Relaxed point defects in PdSr3O4 (Pmmm)

Each is one defect in a periodic cell, named by the atoms that it adds and removes. Nearby atoms may have rearranged, and its site needn't be the most stable one. Unless it was free, the lattice is the bulk crystal's, which may come from another functional.

One O vacancy (O31Pd8Sr24, charge +2), loosely relaxed in r2SCAN:
63
Lattice="-7.8919 -7.1051 0 7.8919 -7.1051 0 0 -7.1051 8.9584" pbc="T T T"
O 1.976 -7.005 0.08
O 1.974 -3.658 0.083
Sr 1.975 -12.437 1.684
Sr -1.966 -8.878 1.842
Sr 5.925 -8.878 1.843
Sr -1.966 -12.433 1.879
Sr -5.917 -8.856 1.926
Sr 1.97 -8.905 1.918
Sr -1.979 -5.327 1.88
Sr 1.979 -5.326 1.938
O -3.923 -10.609 2.044
O 3.964 -7.154 2.043
O -0.012 -7.144 2.046
O -0.013 -3.507 2.044
O 0.031 -14.197 2.059
O 0.032 -10.672 2.061
O 3.923 -10.666 2.06
O -3.966 -7.092 2.058
O 1.978 -15.857 4.479
Sr -0.221 -14.337 4.472
O -1.967 -12.431 4.479
O 5.918 -12.432 4.481
Sr -7.851 -10.672 4.474
Sr -3.986 -10.681 4.469
Sr -0.223 -10.529 4.471
Sr 4.168 -10.538 4.475
O 1.976 -9.003 4.477
O -1.975 -8.883 4.475
O 5.916 -8.882 4.476
Sr -3.722 -7.229 4.472
Sr 0.028 -7.088 4.471
Sr 3.917 -7.078 4.47
O 1.97 -5.336 4.484
O -0.021 -17.718 6.905
O -3.935 -14.252 6.901
O 0.022 -14.195 6.89
O 3.915 -14.197 6.887
O 0.021 -10.667 6.887
O 3.917 -10.67 6.889
O -3.931 -10.611 6.902
O -0.017 -7.15 6.902
Sr 1.967 -15.962 7.031
Sr -5.922 -12.431 7.025
Sr 1.973 -8.909 7.036
Sr -1.974 -15.984 7.109
Sr -1.968 -12.435 7.076
Sr 5.913 -12.433 7.08
Sr -1.974 -8.877 7.107
Sr 1.971 -12.434 7.261
O 1.974 -17.865 8.868
O -5.919 -14.111 8.866
O -1.973 -17.835 8.956
Pd -3.95 -17.685 8.954
Pd 0.005 -17.689 8.954
Pd 3.941 -17.682 8.952
Pd -3.951 -14.292 8.951
Pd 0.007 -14.295 8.955
Pd 3.944 -14.288 8.952
O -1.972 -14.133 8.954
O 5.92 -14.129 8.954
O -1.973 -10.733 8.954
Pd 0.006 -10.579 8.954
Pd 0.004 -7.183 8.954

One Sr vacancy (O32Pd8Sr23, charge -2), loosely relaxed in r2SCAN:
63
Lattice="-7.8919 -7.1051 0 7.8919 -7.1051 0 0 -7.1051 8.9584" pbc="T T T"
Pd -0.002 -7.18 0.041
O -1.976 -6.927 0.046
O 1.975 -6.936 0.027
Pd -0.001 -3.628 0.006
O -1.973 -3.36 0.071
O 1.972 -3.368 0.051
Sr -1.971 -8.873 1.924
Sr 1.976 -8.88 1.919
Sr -1.982 -5.292 1.946
Sr 1.986 -5.295 1.94
O 0.008 -14.255 1.963
Sr -1.929 -12.467 1.97
Sr 1.932 -12.472 1.97
O -3.906 -10.717 2.037
O 0.007 -10.723 2.046
O 3.908 -10.719 2.037
Sr -5.964 -8.83 1.98
Sr 5.97 -8.82 1.984
O -3.965 -7.163 2.049
O 3.964 -7.16 2.049
O 0.007 -7.155 2.091
O 0.006 -3.586 2.062
Sr 0.002 -17.584 4.477
Sr -3.901 -14.207 4.475
Sr 3.907 -14.208 4.476
O -2.144 -12.341 4.477
O 2.145 -12.342 4.478
Sr 0.001 -10.841 4.477
Sr -3.925 -10.667 4.475
Sr 3.926 -10.664 4.475
O -5.74 -9.028 4.476
O 5.745 -9.027 4.479
O -1.95 -8.905 4.478
O 1.949 -8.9 4.478
Sr -0.006 -7.115 4.476
O -1.963 -5.364 4.479
O 1.962 -5.369 4.477
O -0.005 -17.797 6.892
O -3.93 -14.268 6.903
O 3.928 -14.266 6.904
O -3.907 -10.716 6.914
O -0.008 -10.723 6.909
O 3.909 -10.719 6.914
O -0.003 -7.155 6.863
Sr -1.927 -15.932 6.973
Sr 1.921 -15.925 6.972
O -0.007 -14.252 6.992
Sr -1.934 -12.47 6.985
Sr 1.929 -12.465 6.988
Sr -5.908 -12.394 7.011
Sr 5.909 -12.403 7.014
Sr -1.972 -8.877 7.036
Sr 1.971 -8.877 7.033
Pd 0.001 -17.837 8.949
O -1.971 -17.576 8.9
O 1.972 -17.573 8.884
O -5.915 -14.035 8.907
O 5.918 -14.038 8.926
Pd 0.002 -7.18 8.913
Pd -3.946 -14.289 8.955
Pd 3.947 -14.285 8.956
Pd -3.947 -10.738 8.955
Pd 3.947 -10.739 8.955

One Pd vacancy (O32Pd7Sr24, charge -2), relaxed in r2SCAN:
63
Lattice="-7.8919 -7.1051 0 7.8919 -7.1051 0 0 -7.1051 8.9584" pbc="T T T"
O -5.949 -7.107 0.003
Pd -3.997 -7.107 0
O 1.976 -7.108 0.005
Pd 3.995 -7.106 0.001
O -1.964 -3.383 0.009
O 1.962 -3.383 0.002
Sr -1.865 -12.534 1.862
Sr 1.864 -12.534 1.866
Sr -2.016 -8.896 1.891
Sr 2.014 -8.9 1.889
Sr -6.026 -8.783 1.868
Sr 6.025 -8.781 1.865
Sr -2.015 -5.315 1.892
Sr 2.013 -5.312 1.892
O -3.942 -10.662 2.045
O 3.945 -10.659 2.046
O -0.001 -10.603 2.045
O -0.01 -7.107 2.013
O 0.001 -3.609 2.046
O -3.981 -7.107 2.061
O 3.983 -7.106 2.061
O 0.004 -14.21 2.275
O -1.989 -8.903 4.426
O 1.985 -8.887 4.424
Sr -0.003 -7.106 4.383
O -1.993 -5.31 4.428
O 1.989 -5.328 4.427
O -1.987 -16.003 4.527
O 1.988 -15.996 4.527
Sr -3.942 -14.213 4.482
O -1.99 -12.421 4.528
O 1.991 -12.426 4.527
Sr -3.952 -10.66 4.478
Sr 0.005 -10.66 4.477
Sr 3.938 -10.654 4.478
Sr -3.94 -7.109 4.481
Sr 0.007 -3.556 4.476
Sr -0.01 -14.209 4.575
O -0.005 -7.108 6.681
O -0.002 -17.711 6.908
O -3.985 -14.212 6.899
O 0.007 -14.212 6.943
O 3.978 -14.211 6.899
O -3.946 -10.66 6.91
O -0.004 -10.714 6.909
O 3.94 -10.658 6.91
Sr -2.017 -16.003 7.063
Sr 2.015 -16.003 7.062
Sr -6.028 -12.536 7.092
Sr 6.025 -12.539 7.087
Sr -2.016 -12.423 7.063
Sr 2.013 -12.422 7.061
Sr -1.867 -8.782 7.088
Sr 1.865 -8.784 7.092
O -1.978 -14.213 8.949
O -1.964 -17.933 8.951
O 1.962 -17.933 8.956
Pd -0.001 -17.674 8.955
Pd -0.001 -14.211 8.957
O 5.947 -14.212 8.953
Pd -0.001 -10.751 8.957
Pd -3.946 -10.66 8.957
Pd 3.944 -10.66 8.956

One interstitial O atom (O33Pd8Sr24, charge -2), loosely relaxed in r2SCAN:
65
Lattice="-7.8919 -7.1051 0 7.8919 -7.1051 0 0 -7.1051 8.9584" pbc="T T T"
Pd 0.039 -14.162 0.009
Pd -0.033 -10.706 0.01
O -1.996 -10.515 0.028
O -5.89 -7.25 0.036
O -1.996 -7.248 0.023
Pd -0.033 -7.054 0.01
Pd 0.038 -3.599 0.009
O 2.002 -3.414 0.029
Sr -1.921 -12.479 1.907
Sr 1.924 -12.396 1.91
O -3.941 -11.223 1.946
Sr 1.957 -8.885 1.884
Sr 5.932 -8.884 1.882
O -3.938 -6.541 1.945
Sr 1.93 -5.374 1.9
Sr -1.924 -5.282 1.907
O 3.946 -10.529 2.033
Sr -5.887 -8.885 2.005
Sr -2.003 -8.881 2.004
O 3.946 -7.232 2.032
O 0.012 -14.203 2.057
O -0.006 -10.666 2.057
O -0.006 -7.093 2.058
O 0.014 -3.565 2.058
O -3.944 -8.884 3.191
Sr 3.944 -14.141 4.426
Sr -3.945 -10.734 4.428
Sr 3.957 -10.645 4.447
Sr 3.948 -7.117 4.446
Sr -0.042 -14.198 4.49
O -1.965 -12.447 4.484
O 1.975 -12.417 4.487
Sr 0.052 -10.661 4.49
Sr 7.84 -10.666 4.493
O 2.042 -8.884 4.461
O 5.866 -8.876 4.46
Sr 0.055 -7.109 4.494
O -1.963 -5.326 4.486
O 1.966 -5.345 4.478
O 1.538 -15.989 4.676
O -1.539 -8.88 4.676
O -0.06 -17.816 6.929
O -3.949 -14.199 6.872
O -0.064 -14.157 6.929
O 3.952 -14.223 6.899
O 0.062 -10.712 6.929
O 3.944 -10.672 6.873
O -3.942 -10.641 6.901
O 0.064 -7.05 6.929
Sr 1.934 -15.991 7.044
Sr 1.981 -12.453 7.033
Sr -5.907 -12.419 7.027
Sr -1.98 -12.421 7.032
Sr 5.914 -12.446 7.036
Sr -1.92 -8.884 7.045
Sr -2.011 -15.991 7.077
Sr 2.011 -8.882 7.078
O 1.961 -17.808 8.907
O 1.959 -14.192 8.898
O 5.937 -14.184 8.912
Pd -3.944 -13.99 8.937
Pd 3.949 -10.883 8.937
O -1.955 -10.698 8.911
Pd 3.949 -17.714 8.952
Pd 3.948 -14.252 8.951

One interstitial O atom (O33Pd8Sr24, charge -1, atomic moments summing to 0.9 μB), loosely relaxed in r2SCAN:
65
Lattice="-7.8919 -7.1051 0 7.8919 -7.1051 0 0 -7.1051 8.9584" pbc="T T T"
Pd 0.028 -14.134 0.007
Pd -0.021 -10.718 0.009
O -1.988 -10.527 0.015
O -5.898 -7.236 0.026
O -1.988 -7.238 0.014
Pd -0.024 -7.023 0.008
Pd -3.943 -6.908 0.008
Pd 3.95 -3.75 0.007
Pd 0.025 -3.61 0.008
O 1.994 -3.429 0.025
Sr -1.934 -12.478 1.924
Sr 1.94 -12.397 1.927
Sr -6.053 -8.882 1.915
Sr -1.84 -8.88 1.91
Sr 1.985 -8.886 1.899
Sr 5.909 -8.884 1.898
Sr 1.942 -5.373 1.923
Sr -1.934 -5.288 1.928
O -3.939 -11.122 1.997
O 3.949 -10.56 2.042
O 3.947 -7.183 2.041
O -3.938 -6.638 1.999
O -0.006 -14.177 2.061
O 0.014 -10.681 2.062
O 0.013 -7.07 2.061
O -0.007 -3.577 2.063
O -3.943 -8.884 2.818
Sr -3.939 -10.644 4.441
Sr -3.941 -7.124 4.443
Sr -0.025 -17.759 4.506
Sr -0.023 -14.215 4.503
O -5.908 -12.426 4.488
O -1.977 -12.43 4.489
O 1.984 -12.44 4.498
O 5.914 -12.437 4.497
Sr 0.028 -10.656 4.505
Sr 3.946 -10.666 4.467
O 2.01 -8.882 4.476
O 5.886 -8.88 4.474
Sr 0.029 -7.109 4.504
Sr 3.945 -7.099 4.464
O 1.692 -15.986 4.633
O -1.686 -8.88 4.632
O -0.046 -17.808 6.93
O -3.946 -14.191 6.909
O -0.048 -14.155 6.929
O 3.948 -14.22 6.903
O 0.049 -10.697 6.931
O 3.946 -10.678 6.909
O -3.944 -10.63 6.902
O 0.051 -7.057 6.93
Sr 1.99 -12.454 7.04
Sr 5.907 -12.453 7.039
Sr -5.9 -12.426 7.033
Sr -1.988 -12.424 7.034
Sr -2.003 -15.988 7.076
Sr 1.941 -15.998 7.063
Sr -1.935 -8.889 7.062
Sr 2.01 -8.883 7.081
O 1.966 -17.824 8.92
O 1.96 -14.243 8.914
O 5.934 -14.225 8.921
O -1.962 -10.721 8.923
Pd 3.948 -17.721 8.956
Pd 3.947 -14.213 8.957

One interstitial Sr atom (O32Pd8Sr25, charge +2), loosely relaxed in r2SCAN:
65
Lattice="-7.8919 -7.1051 0 7.8919 -7.1051 0 0 -7.1051 8.9584" pbc="T T T"
O -5.923 -7.199 0.032
O 1.969 -7.234 0.014
Pd -3.918 -10.615 0.093
Pd -0.036 -10.617 0.091
O -1.977 -10.676 0.508
Sr -1.976 -12.892 1.649
Sr -1.969 -8.415 1.621
Sr -1.977 -5.21 1.829
Sr 2.016 -12.464 1.853
Sr 5.917 -8.992 1.858
Sr -5.982 -8.896 1.871
Sr 2.027 -8.9 1.869
Sr 1.927 -5.361 1.851
O -0.003 -14.27 1.979
O 3.962 -10.633 2.02
O 3.938 -7.159 1.978
O -3.931 -7.014 1.972
O -0.014 -7.006 1.97
O -0.019 -3.529 2.017
O -4.127 -10.638 2.156
O 0.168 -10.636 2.153
Sr -1.98 -10.644 3.235
Sr -0.007 -14.233 4.435
O -1.975 -12.581 4.394
O -1.975 -8.715 4.4
Sr -3.932 -7.081 4.435
Sr -0.016 -7.091 4.435
Sr 3.944 -7.116 4.437
O 1.825 -15.979 4.484
O 2.116 -12.439 4.479
O 5.919 -12.411 4.484
Sr 4.07 -10.665 4.493
Sr 7.759 -10.655 4.486
O 2.121 -8.872 4.488
O 5.909 -8.885 4.473
O 1.814 -5.335 4.481
Sr -4.551 -10.662 4.58
Sr 0.595 -10.656 4.578
O -3.983 -14.162 6.848
O 0.025 -14.156 6.845
O 3.936 -14.215 6.852
Sr -1.978 -12.363 6.93
O -4.031 -10.618 6.875
O 0.072 -10.615 6.874
Sr -1.977 -8.936 6.934
O -0.002 -7.11 6.852
O -0.15 -17.732 6.993
Sr -1.974 -15.91 7.005
Sr 5.914 -12.466 7.022
O 4.086 -10.623 6.995
Sr 1.875 -15.997 7.084
Sr -6.002 -12.489 7.073
Sr 2.053 -12.49 7.063
Sr 2.061 -8.888 7.088
O -1.976 -13.911 8.812
O -1.977 -10.711 8.798
O 1.941 -17.908 8.9
Pd 3.923 -17.705 8.916
O 5.913 -14.539 8.862
Pd 3.94 -14.252 8.871
Pd -3.961 -14.113 8.867
Pd 0.012 -14.102 8.864
O 1.997 -10.806 8.888
Pd 0.014 -10.601 8.915
Pd -0.004 -7.155 8.871

One interstitial Pd atom (O32Pd9Sr24, charge +2), loosely relaxed in r2SCAN:
65
Lattice="-7.8919 -7.1051 0 7.8919 -7.1051 0 0 -7.1051 8.9584" pbc="T T T"
O -1.97 -10.619 0.069
O -5.914 -7.146 0.071
O -1.971 -7.148 0.071
O 1.977 -3.514 0.073
Pd -3.942 -8.883 1.255
Sr 2.085 -8.882 1.863
Sr 5.81 -8.884 1.867
Sr 1.949 -5.34 1.949
Sr -1.942 -12.447 1.955
Sr 1.947 -12.429 1.953
O -3.939 -10.799 2.005
O 3.948 -10.717 2.024
Sr -6.477 -8.882 1.986
Sr -1.409 -8.885 1.984
O -3.94 -6.968 2.004
O 3.95 -7.049 2.024
Sr -1.945 -5.317 1.952
O -0.103 -14.119 2.051
O 0.113 -10.754 2.052
O 0.111 -7.011 2.052
O -0.104 -3.648 2.052
O 1.894 -15.991 4.441
O -1.89 -8.882 4.435
Sr -3.942 -14.203 4.485
Sr -0.076 -14.191 4.507
O 1.99 -12.454 4.482
O -5.903 -12.414 4.478
O -1.985 -12.416 4.482
Sr 0.077 -10.675 4.513
Sr 3.957 -10.668 4.484
Sr 7.811 -10.678 4.511
Sr -3.941 -10.625 4.46
O 2.001 -8.885 4.485
O 5.9 -8.88 4.49
Sr -3.944 -7.142 4.459
Sr 0.08 -7.093 4.517
O -1.984 -5.353 4.479
O -0.038 -17.801 6.918
O -0.039 -14.175 6.917
O 3.946 -14.175 6.888
O -3.944 -14.131 6.937
O -3.946 -10.695 6.888
O 0.042 -10.699 6.919
O 3.945 -10.737 6.937
O 0.041 -7.066 6.92
Sr 1.959 -15.987 7.022
Sr 1.951 -12.48 6.99
Sr 5.948 -12.479 6.985
Sr -5.94 -12.391 6.987
Sr -1.945 -12.389 6.988
Sr -1.948 -8.882 7.015
Sr -1.967 -15.989 7.115
Sr 1.969 -8.881 7.113
Pd -0.016 -21.174 8.944
Pd 0.022 -17.907 8.944
O 1.983 -17.631 8.903
O 1.983 -14.345 8.905
O 5.913 -14.344 8.902
Pd 0.022 -14.067 8.944
Pd 3.947 -14.067 8.928
Pd -3.942 -13.919 8.92
Pd 3.949 -10.949 8.921
Pd -3.944 -10.805 8.928
Pd -0.016 -10.8 8.944
O -1.979 -10.527 8.9

One interstitial Pd atom (O32Pd9Sr24, charge +1, atomic moments summing to 1 μB), loosely relaxed in r2SCAN:
65
Lattice="-7.8919 -7.1051 0 7.8919 -7.1051 0 0 -7.1051 8.9584" pbc="T T T"
O -1.964 -10.599 0.072
O -5.922 -7.164 0.073
O -1.963 -7.168 0.073
O 1.97 -3.496 0.072
Pd -3.945 -8.883 1.589
Sr -1.955 -12.448 1.93
Sr 1.962 -12.426 1.931
Sr 2.09 -8.885 1.858
Sr 5.804 -8.881 1.853
Sr -1.956 -5.322 1.927
Sr 1.962 -5.336 1.927
O -0.111 -14.11 2.046
O -3.94 -10.913 2.021
O 0.121 -10.765 2.045
O 3.951 -10.68 2.022
Sr -6.512 -8.884 1.952
Sr -1.367 -8.882 1.956
O 3.949 -7.087 2.023
O 0.123 -7.001 2.046
O -3.941 -6.854 2.02
O -0.114 -3.657 2.046
O 1.839 -15.986 4.449
Sr -3.95 -10.626 4.441
Sr -3.941 -7.14 4.441
Sr -3.937 -14.212 4.478
Sr -0.072 -14.187 4.503
O 1.999 -12.454 4.484
O -5.892 -12.424 4.481
O -1.993 -12.415 4.486
O 5.897 -12.448 4.483
Sr 0.082 -10.681 4.501
Sr 3.943 -10.659 4.478
Sr 7.827 -10.686 4.506
O -1.834 -8.887 4.453
O 1.992 -8.877 4.485
O 5.907 -8.887 4.48
Sr 0.07 -7.083 4.504
O -0.045 -17.805 6.911
O -3.948 -14.161 6.916
O -0.043 -14.168 6.91
O 3.946 -14.189 6.873
O -3.944 -10.68 6.873
O 0.042 -10.703 6.909
O 3.947 -10.709 6.917
O 0.045 -7.065 6.911
Sr 1.954 -15.989 7.011
Sr 1.975 -12.467 7.007
Sr 5.925 -12.47 7.005
Sr -5.92 -12.398 7.004
Sr -1.971 -12.404 7.01
Sr -1.949 -8.88 7.015
Sr -1.99 -15.985 7.122
Sr 1.994 -8.885 7.125
Pd -0.015 -21.17 8.936
Pd 0.021 -17.91 8.936
O 1.98 -17.633 8.885
O 1.98 -14.342 8.887
O 5.917 -14.339 8.887
Pd 0.021 -14.064 8.936
Pd 3.948 -14.11 8.922
Pd -3.942 -13.993 8.926
Pd 3.949 -10.88 8.926
Pd -3.944 -10.762 8.922
Pd -0.016 -10.803 8.936
O -1.976 -10.53 8.885

O in place of one Sr atom (O33Pd8Sr23, charge -2), loosely relaxed in r2SCAN:
64
Lattice="-7.8919 -7.1051 0 7.8919 -7.1051 0 0 -7.1051 8.9584" pbc="T T T"
O -1.948 -7.207 0.02
O 2.002 -7.198 0.045
Pd 3.973 -7.009 0.003
Pd -3.931 -3.644 0.001
Pd 0.014 -3.636 0.006
Pd 0.028 -6.988 0.071
O -1.956 -3.391 0.094
O 1.987 -3.419 0.077
O 0.046 -14.16 1.914
Sr 1.943 -12.48 1.948
Sr -1.954 -8.89 1.894
Sr 1.996 -8.899 1.901
Sr 2.01 -5.306 1.942
Sr -1.91 -12.482 1.982
O -3.872 -10.687 2.029
O 0.008 -10.697 2.038
O 3.912 -10.708 2.041
Sr -5.942 -8.816 1.951
Sr 6.021 -8.801 1.968
O -3.941 -7.077 2.037
Sr -1.97 -5.306 1.952
O 0.023 -7.06 2.11
O 3.993 -7.078 2.06
O 0.022 -3.557 2.066
Sr 0.079 -17.554 4.476
O -1.291 -15.336 4.469
Sr -3.871 -14.184 4.478
O -5.883 -12.449 4.472
O 2.094 -12.36 4.47
O -2.121 -12.254 4.474
Sr -0.012 -10.825 4.476
Sr 3.802 -10.748 4.475
Sr -3.912 -10.649 4.477
O 5.521 -9.251 4.475
O -5.691 -9.013 4.472
O -1.935 -8.876 4.469
O 1.962 -8.891 4.469
Sr -3.961 -7.128 4.476
Sr -0.003 -7.109 4.476
O -1.978 -5.363 4.468
O 0.006 -7.062 6.838
O 0.017 -17.762 6.882
O -3.897 -14.182 6.891
O 3.951 -14.177 6.911
O -3.888 -10.687 6.919
O 0.005 -10.695 6.911
O 3.897 -10.713 6.907
Sr -1.872 -15.897 6.978
Sr 1.952 -15.926 6.996
O 0.03 -14.159 7.034
Sr -1.916 -12.473 6.966
Sr 1.935 -12.484 6.994
Sr -5.889 -12.413 7.003
Sr 5.919 -12.407 6.984
Sr -1.962 -8.886 7.049
Sr 1.994 -8.903 7.036
O -1.958 -17.601 8.84
Pd 0.026 -21.197 8.876
Pd 0.01 -17.844 8.942
O 1.985 -17.633 8.877
O -5.89 -14.303 8.879
Pd -3.92 -14.105 8.946
Pd 3.962 -10.756 8.948
O 5.943 -14.309 8.951

O in place of one Sr atom (O33Pd8Sr23, charge -4), loosely relaxed in r2SCAN:
64
Lattice="-7.8919 -7.1051 0 7.8919 -7.1051 0 0 -7.1051 8.9584" pbc="T T T"
Pd 0.002 -10.628 0.011
O -5.91 -7.025 0.047
O 1.985 -10.828 0.142
Pd 0.006 -7.31 0.083
O 5.913 -7.028 0.098
O -1.98 -10.837 0.16
Sr -1.959 -5.332 1.832
Sr 1.967 -5.339 1.824
Sr -1.997 -8.935 1.908
Sr 2.005 -8.932 1.909
O 0.01 -14.293 1.957
O -4.059 -10.6 2.016
O 4.063 -10.6 2.015
Sr -5.957 -8.838 1.988
Sr 5.966 -8.843 1.986
O -3.887 -7.191 2.026
O 3.881 -7.189 2.029
O 0.011 -3.553 2.049
Sr -1.859 -12.536 2.147
Sr 1.883 -12.54 2.13
O 0.01 -10.647 2.058
O 0.019 -7.153 2.135
O 2.685 -12.423 4.346
O -2.688 -12.423 4.354
Sr -0.001 -17.601 4.484
Sr -4.077 -10.632 4.467
Sr 4.083 -10.635 4.469
Sr 0.003 -10.494 4.471
O -5.829 -8.968 4.47
O 5.831 -8.963 4.47
O -1.968 -8.897 4.473
O 1.973 -8.898 4.477
Sr -3.85 -7.177 4.464
Sr 3.846 -7.177 4.465
Sr 0.004 -7.018 4.491
O -1.853 -5.327 4.48
O 1.855 -5.323 4.483
O -0.003 -12.603 5.064
Sr -1.731 -12.585 6.621
Sr 1.733 -12.584 6.619
O -0.005 -17.795 6.921
O -3.975 -14.292 6.894
O 3.992 -14.288 6.895
O -4.036 -10.611 6.903
O 4.037 -10.614 6.904
O -0.002 -10.421 6.931
O -0.012 -7.107 6.868
Sr -1.948 -15.972 6.981
Sr 1.945 -15.967 6.976
O -0.009 -14.471 7.074
Sr -5.893 -12.443 7.094
Sr 5.893 -12.446 7.103
Sr -2.009 -8.928 7.052
Sr 2.009 -8.926 7.051
O -1.957 -10.853 8.796
O 1.963 -10.858 8.78
Pd -3.962 -17.696 8.94
Pd 3.968 -17.689 8.938
Pd -3.931 -14.338 8.941
Pd 3.934 -14.326 8.943
O -1.962 -14.142 8.918
O 1.968 -14.128 8.855
Pd 0.004 -10.533 8.946
Pd 0 -7.196 8.909

O in place of one Sr atom (O33Pd8Sr23, charge -3, atomic moments summing to 0.9 μB), loosely relaxed in r2SCAN:
64
Lattice="-7.8919 -7.1051 0 7.8919 -7.1051 0 0 -7.1051 8.9584" pbc="T T T"
Pd 0.001 -10.606 0.014
O -5.913 -7.015 0.04
Pd 0.004 -7.265 0.069
O 5.921 -7.026 0.072
O -1.973 -10.844 0.169
O 1.978 -10.829 0.153
Sr -1.973 -5.33 1.847
Sr 1.984 -5.332 1.839
O 0.013 -14.337 1.926
Sr -2.002 -8.921 1.91
Sr 2.012 -8.918 1.91
O -4.037 -10.621 2.032
O 4.045 -10.622 2.03
Sr -5.95 -8.852 1.981
Sr 5.961 -8.853 1.979
O -3.913 -7.165 2.043
O 3.918 -7.163 2.044
O 0.01 -3.554 2.035
Sr -1.798 -12.547 2.144
Sr 1.823 -12.541 2.129
O 0.009 -10.601 2.058
O 0.013 -7.149 2.112
Sr 0.001 -17.556 4.48
O -2.485 -12.372 4.463
O 2.475 -12.373 4.457
Sr -4.051 -10.66 4.475
Sr 4.053 -10.667 4.477
Sr 0.005 -10.498 4.469
O -5.778 -8.977 4.475
O 5.779 -8.981 4.473
O -1.968 -8.882 4.47
O 1.975 -8.883 4.474
Sr -3.895 -7.135 4.476
Sr 3.897 -7.141 4.475
Sr 0.002 -7.011 4.479
O -1.889 -5.324 4.475
O 1.894 -5.323 4.476
O -0.028 -12.796 4.61
Sr -1.769 -12.56 6.772
Sr 1.765 -12.56 6.768
O -0.007 -7.147 6.85
O -0.006 -17.775 6.918
O -3.966 -14.273 6.906
O 3.975 -14.272 6.905
O -4.034 -10.622 6.914
O -0.001 -10.569 6.895
O 4.036 -10.622 6.914
Sr -1.942 -15.97 6.975
Sr 1.942 -15.97 6.978
O -0.003 -14.382 7.045
Sr -2.004 -8.924 7.038
Sr 2.006 -8.923 7.038
Sr -5.905 -12.436 7.095
Sr 5.905 -12.44 7.102
O -1.965 -10.852 8.785
O 1.971 -10.857 8.773
O -1.968 -14.124 8.906
O 1.974 -14.128 8.876
Pd 0.003 -10.585 8.936
Pd 0.004 -7.238 8.892
Pd -3.951 -17.707 8.951
Pd 3.956 -17.705 8.95
Pd -3.939 -14.324 8.954
Pd 3.946 -14.314 8.954

O in place of one Pd atom (O33Pd7Sr24, charge -2), loosely relaxed in r2SCAN:
64
Lattice="-7.8919 -7.1051 0 7.8919 -7.1051 0 0 -7.1051 8.9584" pbc="T T T"
Pd 0.014 -7.048 0.02
O 1.938 -7.313 0.092
O -0.042 -14.197 1.057
Sr 1.888 -12.554 1.806
Sr -1.886 -12.535 1.798
Sr -5.997 -8.793 1.801
Sr 6.004 -8.756 1.794
Sr -2.004 -8.889 1.861
Sr 2.011 -8.949 1.908
Sr -2.001 -5.312 1.873
Sr 2.001 -5.34 1.884
O -3.948 -10.65 2.02
O 3.954 -10.662 2.026
O 0.001 -10.635 2.02
O -3.951 -7.094 2.022
O -0.04 -7.07 2.026
O 3.979 -7.079 2.021
O -0.003 -3.569 2.015
O 0.027 -14.217 2.525
O -1.994 -8.894 4.402
O 1.991 -8.897 4.428
Sr -3.961 -7.107 4.442
Sr 0.005 -7.113 4.375
Sr 3.973 -7.104 4.445
O -1.993 -5.307 4.406
O 1.99 -5.316 4.403
Sr 0.001 -3.54 4.44
O -1.98 -15.993 4.518
O -1.977 -12.426 4.519
O 1.981 -12.421 4.519
Sr -3.944 -10.663 4.46
Sr -0.014 -10.681 4.451
Sr 3.953 -10.66 4.466
O -5.903 -8.893 4.508
Sr 0.032 -14.227 4.707
O -0.006 -7.099 6.677
O -3.932 -14.198 6.849
O 3.885 -14.185 6.842
O 0.003 -17.704 6.882
O -3.946 -10.655 6.892
O -0.003 -10.703 6.882
O 3.945 -10.648 6.891
O 0.059 -14.166 6.981
Sr 6.013 -12.52 7.044
Sr 2.017 -12.405 7.049
Sr -1.878 -8.771 7.048
Sr -2.014 -16.013 7.056
Sr 2.023 -16.033 7.065
Sr -6.018 -12.549 7.058
Sr -2.012 -12.405 7.052
Sr 1.875 -8.786 7.06
O 5.804 -14.182 8.836
O 1.967 -17.968 8.938
O -1.962 -17.924 8.934
Pd 0.005 -17.689 8.929
O -1.932 -14.252 8.876
O -5.825 -14.224 8.889
Pd -3.921 -14.181 8.905
Pd 3.901 -14.162 8.896
Pd -3.945 -10.661 8.936
Pd -0.005 -10.733 8.929
Pd 3.947 -10.657 8.934
O -1.967 -10.46 8.931
O 1.964 -10.51 8.936

O in place of one Pd atom (O33Pd7Sr24, charge -4, atomic moments summing to 1.9 μB), loosely relaxed in r2SCAN:
64
Lattice="-7.8919 -7.1051 0 7.8919 -7.1051 0 0 -7.1051 8.9584" pbc="T T T"
O -5.892 -7.36 0
O -1.974 -6.845 0
O -1.914 -3.296 0.01
Sr 1.735 -12.608 1.718
Sr -1.748 -12.505 1.724
Sr 2.033 -8.992 1.906
Sr -6.003 -8.903 1.901
Sr -2.02 -8.886 1.914
Sr 6.017 -8.782 1.883
Sr 2.014 -5.442 1.901
Sr -2.014 -5.277 1.902
O -0.02 -7.122 2.01
O 0.013 -3.627 2.04
O 3.989 -10.676 2.059
O -3.991 -10.645 2.061
O -3.967 -7.153 2.059
O 3.964 -7.129 2.06
O -0.004 -10.49 2.168
O 0.022 -14.37 2.308
O -2.027 -8.907 4.439
Sr 0.004 -7.128 4.373
O 1.96 -5.353 4.435
O -1.96 -5.345 4.429
Sr 0.007 -3.586 4.446
O -1.961 -12.452 4.525
O 1.963 -12.462 4.522
Sr -3.937 -10.701 4.468
Sr 0.001 -10.69 4.503
Sr 3.949 -10.704 4.481
O -5.855 -8.925 4.5
O 2.035 -8.924 4.457
O 5.856 -8.904 4.51
Sr -3.946 -7.126 4.468
Sr 3.94 -7.121 4.483
Sr -0.009 -14.23 4.574
O 0.012 -7.263 6.641
O -0.009 -17.597 6.78
O -3.965 -14.264 6.894
O -0.017 -14.231 6.938
O 3.966 -14.239 6.893
O -3.896 -10.675 6.891
O 0.007 -10.739 6.913
O 3.904 -10.646 6.891
Sr 2.031 -16.097 7.045
Sr -2.014 -15.998 7.038
Sr 2.016 -12.552 7.049
Sr -2.015 -12.384 7.052
Sr 1.883 -8.907 7.061
Sr -1.877 -8.787 7.073
Sr -6.156 -12.616 7.241
Sr 6.138 -12.504 7.225
O 1.944 -14.447 8.95
O 1.943 -11.037 8.946
O -0.016 -19.528 8.953
O 2.064 -17.829 8.951
O -2.054 -17.66 8.956
Pd 0.012 -17.443 8.954
Pd -3.954 -14.307 8.956
Pd -0.024 -14.271 8.954
Pd 3.952 -14.254 8.957
O 5.883 -14.276 8.954
Pd -3.886 -10.677 8.953
Pd 0.013 -10.74 8.956
Pd 3.887 -10.608 8.956
